Relaxed structures: Pm-3m HfIr3(110) on Fm-3m Au(110)

1 cell of HfIr3(110) on 2 of Au(110), with [001] along [001]; the film is strained by +4.7% and +4.7% in the plane and −1.9% along its normal. The learned potential PET-MAD placed the film on the substrate, for up to three pairs of terminations. DFT then relaxed up to 6 Å on each side of the interface, with the rest of the substrate held and the rest of the film rigid, and the same atoms of each slab alone.

The interface (16 Au, 5 Hf and 15 Ir atoms), relaxed in r2SCAN+rVV10:
36
Lattice="0 4.1116 0 -5.8147 0 0 0 0 38.4" pbc="T T F"
Au -4.355 2.052 7.39
Au -1.448 2.052 7.39
Au -5.81 4.108 8.649
Au -2.903 4.108 8.649
Au -4.357 2.054 10.233
Au -1.45 2.054 10.233
Au -5.813 0.001 11.647
Au -2.906 0.001 11.647
Au -4.361 2.057 13.106
Au -1.454 2.057 13.1
Au -2.9 0.001 14.552
Au -0.01 0.001 14.552
Au -4.362 2.056 16.002
Au -1.455 2.056 16.04
Au -5.8 0 17.446
Au -2.925 0 17.446
Ir -4.363 2.055 18.909
Hf -1.456 2.056 18.972
Ir -5.812 0 20.206
Ir -2.914 0 20.206
Hf -4.363 2.056 21.596
Ir -1.456 2.055 21.589
Ir -2.922 0 22.92
Ir -5.804 4.111 22.92
Ir -4.364 2.056 24.291
Hf -1.455 2.055 24.291
Ir -2.909 0 25.651
Ir -0.001 4.11 25.653
Hf -4.367 2.057 27.039
Ir -1.455 2.056 27.02
Ir -0.049 0.001 28.377
Ir -2.861 4.11 28.375
Ir -4.366 2.057 29.813
Hf -1.461 2.059 29.774
Ir -2.935 0 30.948
Ir -5.781 4.108 30.947

The strained slab of Pm-3m HfIr3(110) alone (5 Hf and 15 Ir atoms), relaxed in r2SCAN+rVV10:
20
Lattice="0 4.1116 0 -5.8147 0 0 0 0 25.6" pbc="T T F"
Ir -4.364 2.054 6.883
Hf -1.458 2.055 6.854
Ir -5.799 4.111 7.982
Ir -2.93 4.111 7.981
Ir -1.457 2.054 9.399
Hf -4.365 2.055 9.453
Ir -2.912 4.111 10.75
Ir -0.003 4.111 10.75
Ir -4.366 2.056 12.12
Hf -1.457 2.055 12.12
Ir -2.911 4.111 13.481
Ir -0.003 4.11 13.482
Ir -1.457 2.056 14.849
Hf -4.369 2.056 14.868
Ir -0.051 0.001 16.206
Ir -2.863 4.11 16.204
Ir -4.367 2.056 17.642
Hf -1.463 2.058 17.603
Ir -5.783 4.107 18.776
Ir -2.937 4.111 18.777

The interface (16 Au, 5 Hf and 15 Ir atoms), relaxed in r2SCAN+rVV10:
36
Lattice="0 4.1116 0 -5.8147 0 0 0 0 38.4" pbc="T T F"
Au -4.355 2.052 7.408
Au -1.448 2.052 7.408
Au -5.81 4.108 8.667
Au -2.903 4.108 8.667
Au -4.357 2.054 10.251
Au -1.45 2.054 10.251
Au -5.813 0.001 11.665
Au -2.906 0.001 11.665
Au -4.37 2.057 13.139
Au -1.454 2.057 13.139
Au -2.917 0.002 14.554
Au -0.009 0.002 14.561
Au -4.384 2.058 16.043
Au -1.461 2.058 16.043
Au -2.925 0.003 17.401
Au -0.017 0.003 17.489
Ir -4.282 2.059 18.887
Ir -1.572 2.059 18.887
Ir -2.927 0.003 20.15
Hf -0.02 0.003 20.237
Ir -4.399 2.059 21.543
Ir -1.455 2.059 21.543
Hf -2.927 0.003 22.909
Ir -0.02 0.003 22.912
Ir -4.381 2.059 24.253
Ir -1.473 2.058 24.255
Ir -2.929 0.004 25.616
Hf -0.02 0.003 25.616
Ir -4.386 2.057 27.011
Ir -1.466 2.057 27.012
Hf -2.931 0.004 28.308
Ir -0.017 0.003 28.35
Ir -4.375 2.056 29.79
Ir -1.473 2.055 29.786
Hf -0.02 0.004 30.912
Ir -2.926 4.111 30.899

The strained slab of Pm-3m HfIr3(110) alone (5 Hf and 15 Ir atoms), relaxed in r2SCAN+rVV10:
20
Lattice="0 4.1116 0 -5.8147 0 0 0 0 25.6" pbc="T T F"
Ir -4.44 2.059 6.86
Ir -1.424 2.058 6.861
Ir -2.932 0.002 8.023
Hf -0.024 0.003 8.047
Ir -4.37 2.059 9.419
Ir -1.494 2.059 9.42
Hf -2.931 0.003 10.774
Ir -0.025 0.002 10.768
Ir -4.386 2.059 12.117
Ir -1.478 2.058 12.119
Ir -2.933 0.004 13.479
Hf -0.025 0.003 13.479
Ir -4.39 2.057 14.875
Ir -1.47 2.057 14.876
Hf -2.936 0.004 16.172
Ir -0.021 0.002 16.214
Ir -1.477 2.055 17.65
Ir -4.379 2.056 17.654
Hf -0.025 0.004 18.775
Ir -2.93 4.11 18.763
